Relaxed surfaces of ZnAlCrO4 (Imma)

Miller indices refer to the conventional cell with roughly a = 5.8 Å, b = 5.9 Å, c = 8.3 Å. A slab's termination, or an adsorbate's site, needn't be the most stable one. Unless it was free, the lattice is the bulk crystal's, which may come from another functional.

A (110) slab (12 Al, 12 Cr, 48 O and 12 Zn atoms), relaxed in r2SCAN+U:
84
Lattice="8.1875 0 0 0 8.2456 0 0 0 26.5608" pbc="T T F"
Zn 3.795 4.502 7.869
O 2.219 0.237 8.04
O 6.149 4.372 8.025
O 3.92 2.072 8.092
O 8.021 6.048 8.11
Cr 4.127 0.085 8.218
O 2.012 3.921 8.168
Cr 8.153 4.134 8.224
O 6.065 8.037 8.247
O 0.222 2.198 8.342
O 4.296 6.283 8.275
Al 2.06 1.997 8.361
Al 6.245 6.21 8.364
Zn 1.055 7.263 8.971
Zn 5.322 2.963 9.126
O 0.103 3.991 10.137
O 4.215 8.121 10.128
Cr 6.22 0.014 10.189
Al 0.054 2.047 10.191
O 1.972 2.175 10.204
Cr 2.077 4.163 10.213
O 4.067 4.304 10.208
Al 4.122 6.232 10.239
O 6.032 6.275 10.198
O 0.006 0.156 10.279
O 2.221 6.146 10.312
O 6.35 1.988 10.362
Zn 3.142 1.053 11.28
Zn 7.233 5.182 11.277
O 8.133 2.001 12.139
O 4.024 6.127 12.134
Cr 0.08 0.015 12.246
O 6.292 0.178 12.191
Cr 4.168 4.129 12.229
O 2.185 4.309 12.169
Al 2.11 6.21 12.243
Al 6.225 2.069 12.27
O 6.137 3.968 12.329
O 4.308 2.151 12.386
O 0.209 6.275 12.384
O 2.06 8.099 12.361
Zn 1.104 3.093 13.279
Zn 5.208 7.216 13.281
O 6.103 2.152 14.177
O 4.252 3.976 14.2
O 2.004 6.274 14.175
O 0.175 8.09 14.232
Cr 2.144 0.007 14.332
Al 4.202 2.087 14.318
Cr 6.232 4.137 14.315
Al 0.087 6.192 14.291
O 4.127 0.186 14.392
O 2.288 2.004 14.427
O 0.02 4.3 14.37
O 6.366 6.124 14.422
Zn 7.267 1.059 15.284
Zn 3.17 5.175 15.281
O 4.091 2.023 16.249
O 8.15 6.111 16.199
Cr 4.235 0.04 16.347
Al 2.19 2.109 16.322
O 6.306 4.279 16.282
O 2.245 0.181 16.353
O 0.279 2.153 16.362
O 2.097 3.999 16.433
Cr 0.092 4.137 16.372
Al 6.258 6.17 16.37
O 4.34 6.298 16.357
O 6.209 8.113 16.423
Zn 0.99 7.086 17.434
Zn 5.257 3.14 17.59
Al 0.066 2.087 18.197
Al 4.252 6.12 18.2
O 6.09 6.321 18.219
Cr 6.346 0.011 18.337
O 2.016 2.16 18.286
O 0.247 3.914 18.314
Cr 2.185 4.207 18.343
O 4.3 8.044 18.392
O 0.163 0.249 18.536
O 6.479 1.925 18.451
O 4.093 4.36 18.521
O 2.392 6.195 18.469
Zn 2.517 0.38 18.692

A (110) slab (12 Al, 12 Cr, 48 O and 12 Zn atoms), relaxed in r2SCAN+U with the first 28 atoms held:
84
Lattice="8.1875 0 0 0 8.2456 0 0 0 25.6635" pbc="T T F"
O 6.108 2.136 11.234
O 2.015 6.258 11.234
O 4.26 3.96 11.288
O 0.166 8.082 11.288
Cr 2.142 0 11.36
O 4.118 0.163 11.431
Al 4.189 2.061 11.36
Cr 6.236 4.123 11.36
O 0.024 4.286 11.431
Al 0.095 6.184 11.36
O 2.269 1.987 11.486
O 6.363 6.11 11.486
Zn 7.269 1.042 12.383
Zn 3.175 5.165 12.383
O 2.232 0.163 13.335
O 4.08 1.987 13.28
O 6.326 4.286 13.335
O 8.174 6.11 13.28
Cr 4.208 0 13.407
Al 2.161 2.061 13.407
Cr 0.114 4.123 13.407
Al 6.255 6.184 13.407
O 0.241 2.136 13.533
O 2.09 3.96 13.478
O 4.335 6.258 13.533
O 6.184 8.082 13.478
Zn 5.241 3.081 14.43
Zn 1.147 7.204 14.43
O 0.249 3.95 7.212
O 4.342 8.073 7.212
O 8.052 0.192 7.325
O 1.885 2.206 7.281
O 3.958 4.315 7.325
O 5.979 6.328 7.281
Cr 6.179 0.003 7.445
Cr 2.086 4.126 7.445
O 6.378 1.956 7.46
Al 0.063 2.093 7.456
O 2.284 6.079 7.46
Al 4.157 6.216 7.456
Zn 3.149 1.056 8.101
Zn 7.242 5.179 8.101
O 6.265 0.151 9.276
O 8.112 1.967 9.31
Al 6.188 2.113 9.282
Cr 4.183 4.101 9.292
O 2.171 4.274 9.276
O 4.018 6.09 9.31
Al 2.094 6.236 9.282
Cr 0.089 8.224 9.292
O 4.288 2.127 9.447
O 6.152 3.994 9.39
O 0.194 6.25 9.447
O 2.059 8.117 9.39
Zn 1.096 3.053 10.368
Zn 5.19 7.176 10.368
Al 0.149 2.072 15.43
O 2.05 2.131 15.353
O 0.204 3.963 15.405
Cr 2.171 4.107 15.45
Al 4.243 6.195 15.43
O 6.144 6.253 15.353
O 4.298 8.086 15.405
Cr 6.265 8.23 15.45
O 6.426 1.971 15.499
O 2.332 6.094 15.499
O 0.065 0.163 15.554
O 4.158 4.286 15.554
Zn 3.19 1.031 16.584
Zn 7.284 5.153 16.584
Al 6.235 2.125 17.315
Al 2.141 6.248 17.315
O 8.159 1.991 17.385
O 4.065 6.114 17.386
O 6.357 0.223 17.481
Cr 4.285 4.084 17.455
O 2.264 4.345 17.481
Cr 0.191 8.207 17.455
O 4.425 2.177 17.554
O 6.188 3.919 17.616
O 0.331 6.3 17.554
O 2.095 8.042 17.616
Zn 0.989 3.249 18.47
Zn 5.083 7.372 18.47

A (121) slab (20 Al, 20 Cr, 80 O and 20 Zn atoms), relaxed in r2SCAN+U with the first 52 atoms held:
140
Lattice="10.0596 0 0 3.4577 11.0937 0 0 0 26.6999" pbc="T T F"
O 7.66 0.88 11.077
O 8.387 3.373 11.115
O 9.389 6.426 11.077
O 10.116 8.92 11.115
Al 9.274 1.735 11.604
Al 11.002 7.282 11.604
O 0.1 0.097 12.093
O 0.828 2.591 12.131
O 1.829 5.644 12.093
O 2.557 8.137 12.131
O 6.125 2.75 12.229
O 7.854 8.297 12.229
O 6.859 5.456 12.398
O 8.588 11.003 12.398
Zn 4.254 3.238 12.529
Zn 5.983 8.785 12.529
Cr 1.729 0.973 12.842
Cr 6.759 0.973 12.842
Al 7.623 3.746 12.842
Cr 3.458 6.52 12.842
Cr 8.488 6.52 12.842
Al 9.352 9.293 12.842
Zn 10.992 4.254 13.155
Zn 12.721 9.801 13.155
O 8.387 2.036 13.286
O 10.116 7.583 13.286
O 9.121 4.743 13.456
O 10.85 10.289 13.456
O 3.358 1.848 13.592
O 4.359 4.902 13.554
O 5.087 7.395 13.592
O 6.088 10.449 13.554
Al 4.244 0.21 14.08
Al 5.973 5.757 14.08
O 5.858 1.066 14.607
O 6.859 4.12 14.569
O 7.586 6.613 14.607
O 8.588 9.666 14.569
O 1.095 1.225 14.705
O 2.824 6.772 14.705
O 1.829 3.932 14.874
O 3.558 9.478 14.874
Zn 9.284 1.713 15.006
Zn 11.013 7.26 15.006
Al 2.593 2.221 15.319
Cr 3.458 4.995 15.319
Cr 8.488 4.995 15.319
Al 4.322 7.768 15.319
Cr 5.187 10.542 15.319
Cr 10.216 10.542 15.319
Zn 5.962 2.73 15.632
Zn 7.691 8.277 15.632
O 10.405 2.868 7.088
O 12.134 8.415 7.088
O 4.459 0.218 7.246
O 6.188 5.765 7.246
O 5.186 2.9 7.522
O 6.915 8.447 7.522
Zn 2.744 0.597 7.846
Zn 4.472 6.144 7.846
Cr 1.618 3.816 7.883
Cr 6.724 4.048 7.933
Cr 3.347 9.363 7.883
Cr 8.453 9.595 7.933
Al 5.779 1.215 8.044
Al 7.508 6.761 8.044
Zn 9.27 2.077 8.294
Zn 10.999 7.624 8.294
O 8.296 5.133 8.357
O 10.025 10.68 8.357
O 7.398 2.204 8.47
O 9.127 7.75 8.47
O 2.663 2.349 8.615
O 3.292 4.869 8.586
O 4.391 7.895 8.615
O 5.021 10.416 8.586
Al 4.248 3.257 9.097
Al 5.976 8.804 9.097
O 5.098 1.633 9.723
O 5.856 4.132 9.656
O 11.114 4.268 9.71
O 6.827 7.18 9.723
O 7.585 9.679 9.656
O 12.843 9.815 9.71
O 10.145 1.433 9.918
O 11.873 6.98 9.918
Zn 9.222 4.801 10.01
Zn 10.951 10.348 10.01
Cr 1.723 2.494 10.379
Cr 6.764 2.495 10.388
Al 2.559 5.262 10.351
Cr 3.451 8.04 10.379
Cr 8.493 8.042 10.388
Al 4.288 10.809 10.351
Zn 4.215 0.224 10.745
Zn 5.944 5.771 10.745
O 3.341 3.576 10.789
O 5.07 9.122 10.789
O 2.341 0.714 10.949
O 4.07 6.261 10.949
O 3.362 0.533 15.754
O 5.091 6.08 15.754
O 4.083 3.22 15.936
O 5.812 8.767 15.936
O 8.412 0.301 15.962
O 9.368 3.366 16.024
O 10.14 5.848 15.962
O 11.097 8.913 16.024
Al 10.958 4.197 16.592
Al 12.687 9.744 16.592
O 1.851 2.58 17.054
O 2.531 5.085 17.063
O 3.58 8.127 17.054
O 4.26 10.631 17.063
O 7.874 5.305 17.196
O 9.603 10.852 17.196
O 6.862 2.348 17.331
O 8.591 7.894 17.331
Zn 4.315 0.404 17.608
Zn 6.044 5.951 17.608
Al 7.749 0.672 17.654
Al 9.478 6.218 17.654
Zn 0.687 1.29 17.82
Cr 3.513 3.511 17.757
Zn 2.416 6.837 17.82
Cr 5.242 9.058 17.757
Cr 8.471 3.492 17.969
Cr 10.2 9.039 17.969
O 10.095 4.568 18.185
O 11.824 10.115 18.185
O 4.985 4.52 18.345
O 6.714 10.067 18.345
O 9.046 1.69 18.378
O 10.775 7.237 18.378
O 4.455 2.063 18.617
O 6.184 7.61 18.617
Al 5.933 3.079 18.74
Al 7.662 8.626 18.74
O 7.394 3.626 19.472
O 9.123 9.173 19.472

A (013) slab (20 Al, 20 Cr, 80 O and 20 Zn atoms), relaxed in r2SCAN+U with the first 50 atoms held:
140
Lattice="5.7625 0 0 0 19.299 0 0 0 26.7052" pbc="T T F"
O 1.34 9.133 11.163
O 4.423 9.133 11.163
O 1.542 18.782 11.163
O 4.221 18.782 11.163
Cr 2.881 0.868 11.636
Cr 0 10.517 11.636
O 1.542 2.252 12.11
O 4.221 2.252 12.11
O 1.34 11.902 12.11
O 4.423 11.902 12.11
O 0 7.201 12.267
O 2.881 16.851 12.267
O 2.881 7.138 12.401
O 0 16.787 12.401
Zn 0 5.257 12.558
Zn 2.881 14.907 12.558
Cr 2.881 3.497 12.879
Al 1.441 8.322 12.879
Al 4.322 8.322 12.879
Cr 0 13.147 12.879
Al 1.441 17.971 12.879
Al 4.322 17.971 12.879
Zn 0 1.737 13.2
Zn 2.881 11.387 13.2
O 0 9.506 13.356
O 2.881 19.156 13.356
O 2.881 9.443 13.491
O 0 19.092 13.491
O 1.542 4.742 13.648
O 4.221 4.742 13.648
O 1.34 14.392 13.648
O 4.423 14.392 13.648
Cr 2.881 6.127 14.121
Cr 0 15.776 14.121
O 1.542 7.511 14.595
O 4.221 7.511 14.595
O 1.34 17.16 14.595
O 4.423 17.16 14.595
O 2.881 2.81 14.752
O 0 12.46 14.752
O 0 2.747 14.886
O 2.881 12.396 14.886
Zn 2.881 0.866 15.043
Zn 0 10.516 15.043
Al 1.441 3.931 15.364
Al 4.322 3.931 15.364
Cr 2.881 8.756 15.364
Al 1.441 13.581 15.364
Al 4.322 13.581 15.364
Cr 0 18.405 15.364
O 1.449 1.62 7.054
O 4.33 11.27 7.054
O 2.879 6.409 7.294
O 5.761 16.059 7.294
O 5.762 6.392 7.489
O 2.88 16.041 7.489
Cr 0.211 2.568 7.889
Zn 2.935 4.643 7.856
Cr 3.093 12.218 7.889
Zn 0.053 14.292 7.856
Al 1.493 7.384 8.035
Al 4.266 7.381 8.03
Al 1.385 17.031 8.03
Al 4.375 17.033 8.035
Zn 2.513 0.795 8.306
O 2.881 8.582 8.35
Zn 5.394 10.444 8.306
O 0 18.231 8.35
O 5.76 8.601 8.496
O 2.879 18.25 8.496
O 4.46 3.809 8.6
O 1.579 13.458 8.6
O 1.37 3.914 8.681
O 4.251 13.563 8.681
Cr 5.758 5.262 9.126
Cr 2.876 14.911 9.126
O 0.024 1.912 9.74
O 1.331 6.61 9.706
O 4.417 6.605 9.7
O 2.905 11.562 9.74
O 1.536 16.255 9.7
O 4.212 16.26 9.706
O 2.881 1.867 9.898
O 0 11.516 9.898
Zn 2.864 9.577 10.018
Zn 5.746 19.226 10.018
Al 4.334 3.033 10.37
Al 1.443 3.064 10.421
Cr 5.76 7.889 10.428
Al 1.453 12.683 10.37
Al 4.324 12.714 10.421
Cr 2.879 17.539 10.428
O 5.757 4.222 10.846
Zn 2.877 6.101 10.796
O 2.875 13.872 10.846
Zn 5.758 15.75 10.796
O 2.893 4.162 10.973
O 0.012 13.812 10.973
Zn 0 7.033 15.728
Zn 2.881 16.683 15.728
O 2.868 5.12 15.825
O 5.749 14.77 15.825
O 4.437 0.384 16.037
O 5.757 5.057 15.959
O 1.556 10.034 16.037
O 2.876 14.707 15.959
O 1.348 0.338 16.122
O 4.229 9.987 16.122
Cr 0.027 1.72 16.627
Cr 2.909 11.369 16.627
O 4.437 3.122 17.063
O 1.345 3.154 17.094
O 1.556 12.771 17.063
O 4.227 12.803 17.094
O 2.81 8.072 17.239
O 5.691 17.721 17.239
O 0.054 7.992 17.432
O 2.935 17.642 17.432
Zn 2.716 6.13 17.621
Zn 5.597 15.78 17.621
Al 1.409 9.31 17.723
Al 4.291 18.959 17.723
Cr 5.745 4.456 17.805
Cr 2.864 14.106 17.805
Zn 2.894 2.377 17.883
Zn 0.012 12.027 17.883
Al 4.28 9.245 18.05
Al 1.398 18.894 18.05
O 5.707 0.706 18.28
O 2.826 10.356 18.28
O 2.908 0.617 18.402
O 0.027 10.267 18.402
O 4.335 5.502 18.499
O 1.454 15.151 18.499
O 1.158 5.659 18.633
O 4.039 15.309 18.633
Cr 5.41 6.905 18.979
Cr 2.528 16.555 18.979
O 4.4 8.215 19.54
O 1.519 17.864 19.54

A (001) slab (8 Al, 8 Cr, 32 O and 8 Zn atoms, net moment 1.8 μB), relaxed in r2SCAN+U with the first 25 atoms held:
56
Lattice="5.7625 0 0 0 5.8163 0 0 0 29.8923" pbc="T T F"
Cr 2.881 0 11.426
Cr 2.881 2.908 11.426
O 1.542 1.454 11.589
O 4.221 1.454 11.589
Zn 0 4.362 12.468
O 2.881 0.179 13.413
O 2.881 2.729 13.413
Al 1.441 1.454 13.487
Al 4.322 1.454 13.487
O 0 0.179 13.562
O 0 2.729 13.562
Zn 2.881 4.362 14.507
O 1.34 1.454 15.386
O 4.423 1.454 15.386
Cr 0 0 15.549
Cr 0 2.908 15.549
O 1.34 4.362 15.712
O 4.423 4.362 15.712
Zn 2.881 1.454 16.591
O 0 3.087 17.536
O 0 5.637 17.536
Al 1.441 4.362 17.61
Al 4.322 4.362 17.61
O 2.881 3.087 17.684
O 2.881 5.637 17.684
O 1.237 1.515 7.261
O 4.525 1.515 7.261
Cr 0 0.02 7.415
Cr 0 2.898 7.454
O 1.256 4.304 7.498
O 4.507 4.304 7.498
Zn 2.881 1.469 8.246
O 0 3.077 9.345
Al 1.473 4.362 9.35
Al 4.29 4.362 9.35
O 0 5.625 9.327
O 2.881 5.647 9.439
O 2.881 3.081 9.457
Zn 0 1.433 10.403
O 1.543 4.364 11.271
O 4.22 4.364 11.271
Zn 0 1.454 18.573
O 1.534 4.364 19.531
O 4.229 4.364 19.531
Cr 2.881 2.929 19.658
Cr 2.881 5.804 19.655
O 1.557 1.456 19.758
O 4.206 1.456 19.758
Zn 0 4.363 20.847
Al 1.353 1.455 21.577
Al 4.41 1.455 21.577
O 2.881 0.233 21.7
O 2.881 2.678 21.696
O 0 0.237 21.814
O 0 2.674 21.814
Zn 2.881 4.365 22.74

A (001) slab (16 Al, 16 Cr, 64 O and 16 Zn atoms), relaxed in r2SCAN+U:
112
Lattice="5.7625 0 0 0 11.6326 0 0 0 30.9196" pbc="T T F"
O 0 3.172 7.095
O 0 5.552 7.095
O 2.881 3.141 7.314
Al 1.43 4.362 7.334
Al 4.333 4.362 7.334
O 2.881 5.583 7.313
Zn 0 1.834 8.364
Zn 0 6.891 8.363
O 1.597 10.179 9.135
O 4.166 10.179 9.135
O 1.535 4.362 9.21
O 4.228 4.362 9.21
Cr 2.881 2.898 9.253
Cr 2.881 5.827 9.252
Cr 2.881 8.799 9.338
Cr 2.881 11.558 9.338
O 1.538 1.424 9.428
O 4.224 1.424 9.428
O 1.538 7.301 9.427
O 4.224 7.301 9.427
Zn 0 10.179 10.219
Zn 0 4.362 10.401
O 2.881 0.167 11.254
Al 1.436 1.444 11.336
Al 4.326 1.444 11.336
O 2.881 2.701 11.27
O 2.881 6.024 11.27
Al 1.436 7.28 11.335
Al 4.326 7.28 11.335
O 2.881 8.557 11.254
O 0 0.168 11.41
O 0 2.709 11.417
O 0 6.016 11.416
O 0 8.557 11.41
Zn 2.881 4.363 12.329
Zn 2.881 10.178 12.375
O 1.341 1.443 13.236
O 4.421 1.443 13.236
O 1.341 7.281 13.236
O 4.421 7.281 13.236
Cr 0 2.9 13.402
Cr 0 5.824 13.401
Cr 0 8.731 13.394
Cr 0 11.626 13.394
O 1.338 4.362 13.551
O 4.425 4.362 13.551
O 1.344 10.179 13.567
O 4.419 10.179 13.567
Zn 2.881 1.455 14.442
Zn 2.881 7.269 14.442
O 0 3.088 15.382
O 0 5.637 15.381
O 0 8.905 15.388
O 0 11.452 15.388
O 2.881 3.089 15.532
Al 1.443 4.362 15.452
Al 4.32 4.362 15.452
O 2.881 5.636 15.531
O 2.881 8.904 15.538
Al 1.439 10.179 15.467
Al 4.324 10.179 15.467
O 2.881 11.453 15.538
Zn 0 1.453 16.478
Zn 0 7.272 16.477
O 1.538 4.362 17.352
O 4.225 4.362 17.352
O 1.544 10.179 17.369
O 4.219 10.179 17.369
Cr 2.881 0.008 17.518
Cr 2.881 2.915 17.526
Cr 2.881 5.81 17.526
Cr 2.881 8.717 17.518
O 1.54 1.465 17.684
O 4.223 1.465 17.684
O 1.54 7.26 17.684
O 4.223 7.26 17.684
Zn 0 4.362 18.545
Zn 0 10.179 18.591
O 2.881 0.2 19.503
O 2.881 2.74 19.51
O 2.881 5.984 19.51
O 2.881 8.525 19.503
O 0 0.207 19.65
Al 1.445 1.464 19.585
Al 4.317 1.464 19.585
Al 1.445 7.261 19.584
Al 4.317 7.261 19.584
O 0 8.517 19.649
O 0 2.741 19.666
O 0 5.984 19.666
Zn 2.881 10.178 20.519
Zn 2.881 4.362 20.7
O 1.343 1.485 21.493
O 4.419 1.485 21.493
O 1.343 7.24 21.492
O 4.419 7.24 21.492
Cr 0 2.983 21.582
Cr 0 5.742 21.581
Cr 0 0.01 21.667
Cr 0 8.714 21.666
O 1.347 10.179 21.709
O 4.416 10.179 21.709
O 1.285 4.363 21.784
O 4.478 4.363 21.784
Zn 2.881 1.075 22.557
Zn 2.881 7.65 22.556
O 0 8.957 23.606
Al 1.452 10.178 23.585
Al 4.311 10.178 23.585
O 0 11.399 23.606
O 2.881 8.988 23.824
O 2.881 11.368 23.824
